Relaxed structures: P42/mnm SnO2(100) on C2/c SrGa4O7(001)

4 cells of SnO2(100) on 1 of SrGa4O7(001), with [012] along [1-10]; the film is strained by +5.0% and −3.0% in the plane and −0.8% along its normal. The learned potential PET-MAD placed the film on the substrate, for up to three pairs of terminations. DFT then relaxed up to 6 Å on each side of the interface, with the rest of the substrate held and the rest of the film rigid, and the same atoms of each slab alone.

The interface (28 Ga, 113 O, 32 Sn and 7 Sr atoms), relaxed in r2SCAN+rVV10:
180
Lattice="8.1554 0 0 2.9508 7.6028 0 0 0 51.2" pbc="T T F"
O 0.523 1.129 6.864
O 6.069 3.232 7.083
O 4.337 5.759 7.167
O 9.598 6.883 7.446
Ga 3.28 7.075 7.613
Sr 5.221 1.294 7.695
Ga 1.445 2.208 7.841
Ga 5.489 4.641 7.946
O 9.634 3.9 8.322
Ga 8.845 5.499 8.256
O 7.049 5.666 8.604
O 2.806 1.517 8.873
O 3.468 7.36 9.582
O 4.863 4.146 9.669
O 6.196 1.445 9.956
Ga 2.104 0.477 10.24
O 9.13 5.996 10.24
Ga 7.1 0.005 10.529
Sr 2.636 3.819 10.528
Ga 7.239 5.741 10.459
Ga 5.755 3.009 10.765
O 6.227 7.035 11.147
O 7.158 4.127 11.379
O 1.694 1.714 11.561
O 4.652 2.656 12.194
O 7.431 0.219 12.387
O 3.005 4.928 12.671
Ga 0.603 1.399 12.981
Ga 7.419 4.404 13.217
Sr 3.845 0.538 13.253
O 8.235 6.038 13.253
Ga 10.054 6.207 13.288
Ga 4.214 3.872 13.524
O 8.211 2.909 13.834
O 5.795 4.682 14.118
O 1.578 0.551 14.312
O 3.522 2.94 14.94
O 10.411 6.412 15.134
O 5.044 0.582 15.417
Ga 3.836 7.222 15.727
Sr 1.255 2.953 15.999
Ga 6.152 4.886 15.963
O 7.971 5.056 15.999
Ga 8.787 6.69 16.034
Ga 4.497 2.092 16.27
O 5.045 6.165 16.581
O 5.824 3.272 16.864
O 0.447 0.835 17.058
O 3.377 1.783 17.686
O 9.107 6.949 17.88
O 1.73 4.056 18.163
Ga 7.483 0.527 18.474
Ga 6.144 3.531 18.709
O 6.96 5.165 18.745
Sr 5.521 7.268 18.745
Ga 8.779 5.335 18.78
Ga 2.939 2.999 19.016
O 6.936 2.036 19.327
O 4.52 3.809 19.61
O 3.254 7.281 19.804
O 2.334 2.107 20.454
O 9.133 5.522 20.62
O 6.832 7.37 20.859
Ga 2.546 6.326 21.217
Ga 4.857 3.967 21.448
O 6.647 4.173 21.432
Sr 8.17 2.094 21.461
Ga 7.481 5.787 21.494
Ga 3.354 1.264 21.745
O 3.795 5.288 22.052
O 4.665 2.431 22.563
O 10.231 7.486 22.608
O 2.041 1.035 22.955
O 7.585 6.122 23.304
O 8.742 3.47 23.37
Ga 9.021 7.184 23.912
Sr 4.54 6.55 24.019
Ga 1.524 2.197 24.306
Ga 4.947 2.636 24.461
Ga 7.913 4.57 24.576
O 6.069 4.074 25.019
O 5.623 1.006 25.087
O 3.204 2.649 25.106
O 0.497 0.86 25.16
O 9.005 5.984 25.376
O 6.236 6.892 25.848
O 3.612 5.306 25.933
O 8.863 3.396 25.98
Sn 2.632 3.732 26.737
Sn 8.062 7.223 26.706
Sn 5.418 5.331 26.834
Sn 8.197 1.597 26.904
O 7.058 0.006 27.603
O 1.869 1.908 27.726
O 4.567 3.63 27.654
O 7.295 5.538 27.724
O 4.466 0.838 28.193
O 7.215 2.75 28.224
O 1.855 4.731 28.288
O 4.606 6.595 28.263
Sn 2.587 0.654 29.128
Sn 5.336 2.523 29.145
Sn 2.708 6.421 29.122
Sn 8.116 4.451 29.171
O 0.648 0.497 30.009
O 3.472 2.315 30.08
O 6.221 4.216 30.065
O 8.989 6.167 30.05
O 6.144 1.378 30.584
O 8.92 3.29 30.591
O 3.523 5.216 30.581
O 6.311 7.09 30.584
Sn 8.023 1.615 31.495
Sn 2.644 3.516 31.495
Sn 5.42 5.416 31.495
Sn 8.197 7.317 31.495
O 1.741 1.861 32.432
O 4.518 3.762 32.432
O 7.294 5.662 32.432
O 10.071 7.563 32.432
O 4.432 0.911 32.914
O 7.208 2.812 32.914
O 1.829 4.713 32.914
O 4.606 6.614 32.914
Sn 2.557 0.663 33.852
Sn 5.333 2.564 33.852
Sn 8.11 4.464 33.852
Sn 2.731 6.365 33.852
O 0.682 0.421 34.788
O 3.458 2.321 34.788
O 6.235 4.222 34.788
O 9.011 6.123 34.788
O 6.148 1.371 35.276
O 8.924 3.272 35.276
O 3.545 5.173 35.276
O 6.322 7.074 35.276
Sn 8.023 1.615 36.211
Sn 2.644 3.516 36.211
Sn 5.42 5.416 36.211
Sn 8.197 7.317 36.211
O 1.741 1.861 37.149
O 4.518 3.762 37.149
O 7.294 5.662 37.149
O 10.071 7.563 37.149
O 4.432 0.911 37.631
O 7.208 2.812 37.631
O 1.829 4.713 37.631
O 4.606 6.614 37.631
Sn 2.557 0.663 38.568
Sn 5.333 2.564 38.568
Sn 8.11 4.464 38.568
Sn 2.731 6.365 38.568
O 0.671 0.442 39.476
O 3.448 2.343 39.476
O 6.224 4.244 39.476
O 9.001 6.144 39.476
O 6.136 1.397 40.016
O 8.913 3.298 40.016
O 3.534 5.199 40.016
O 6.31 7.099 40.016
Sn 8.027 1.611 40.922
Sn 2.648 3.511 40.922
Sn 5.425 5.412 40.922
Sn 8.202 7.313 40.922
O 1.778 1.805 41.805
O 4.555 3.706 41.805
O 7.332 5.607 41.805
O 10.108 7.507 41.805
O 4.51 0.796 42.447
O 7.287 2.697 42.447
O 1.908 4.598 42.447
O 4.685 6.498 42.447
Sn 2.518 0.725 43.328
Sn 5.295 2.626 43.328
Sn 8.071 4.526 43.328
Sn 2.693 6.427 43.328
O 0.801 0.257 44.327
O 3.578 2.157 44.327
O 6.355 4.058 44.327
O 9.131 5.959 44.327

The strained slab of P42/mnm SnO2(100) alone (64 O and 32 Sn atoms), relaxed in r2SCAN+rVV10:
96
Lattice="8.1554 0 0 2.9508 7.6028 0 0 0 32" pbc="T T F"
O 6.261 1.216 6.716
O 9.037 3.118 6.718
O 3.659 5.018 6.717
O 6.434 6.919 6.717
Sn 7.985 1.676 7.71
Sn 2.606 3.577 7.711
Sn 5.382 5.478 7.711
Sn 8.159 7.378 7.711
O 1.823 1.742 8.588
O 4.6 3.642 8.587
O 7.377 5.544 8.588
O 10.153 7.445 8.588
O 4.471 0.851 9.23
O 7.248 2.751 9.229
O 1.869 4.652 9.23
O 4.646 6.553 9.23
Sn 2.562 0.661 10.115
Sn 5.339 2.562 10.115
Sn 8.115 4.462 10.115
Sn 2.736 6.363 10.115
O 0.671 0.445 11.02
O 3.448 2.346 11.02
O 6.225 4.246 11.02
O 9.001 6.147 11.02
O 6.14 1.391 11.555
O 8.917 3.291 11.554
O 3.538 5.192 11.555
O 6.315 7.093 11.554
Sn 8.025 1.614 12.465
Sn 2.647 3.514 12.465
Sn 5.423 5.415 12.465
Sn 8.2 7.316 12.465
O 1.744 1.86 13.402
O 4.521 3.76 13.402
O 7.297 5.661 13.402
O 10.074 7.562 13.402
O 4.434 0.91 13.884
O 7.211 2.811 13.884
O 1.832 4.712 13.884
O 4.609 6.612 13.884
Sn 2.56 0.662 14.822
Sn 5.336 2.562 14.822
Sn 8.113 4.463 14.822
Sn 2.734 6.364 14.822
O 0.684 0.42 15.758
O 3.461 2.32 15.758
O 6.237 4.221 15.758
O 9.014 6.122 15.758
O 6.15 1.37 16.246
O 8.927 3.271 16.246
O 3.548 5.172 16.246
O 6.324 7.072 16.246
Sn 8.025 1.614 17.181
Sn 2.647 3.514 17.181
Sn 5.423 5.415 17.181
Sn 8.2 7.316 17.181
O 1.744 1.86 18.119
O 4.521 3.76 18.119
O 7.297 5.661 18.119
O 10.074 7.562 18.119
O 4.434 0.91 18.601
O 7.211 2.811 18.601
O 1.832 4.712 18.601
O 4.609 6.612 18.601
Sn 2.56 0.662 19.538
Sn 5.336 2.562 19.538
Sn 8.113 4.463 19.538
Sn 2.734 6.364 19.538
O 0.674 0.441 20.446
O 3.451 2.342 20.446
O 6.227 4.242 20.446
O 9.004 6.143 20.446
O 6.139 1.396 20.986
O 8.915 3.297 20.986
O 3.537 5.197 20.986
O 6.313 7.098 20.986
Sn 8.03 1.609 21.892
Sn 2.651 3.51 21.892
Sn 5.428 5.411 21.892
Sn 8.204 7.312 21.892
O 1.781 1.804 22.775
O 4.558 3.705 22.775
O 7.334 5.605 22.775
O 10.111 7.506 22.775
O 4.513 0.795 23.418
O 7.29 2.696 23.418
O 1.911 4.596 23.418
O 4.687 6.497 23.418
Sn 2.521 0.724 24.298
Sn 5.298 2.624 24.298
Sn 8.074 4.525 24.298
Sn 2.695 6.426 24.298
O 0.804 0.255 25.297
O 3.581 2.156 25.297
O 6.357 4.057 25.297
O 9.134 5.957 25.297
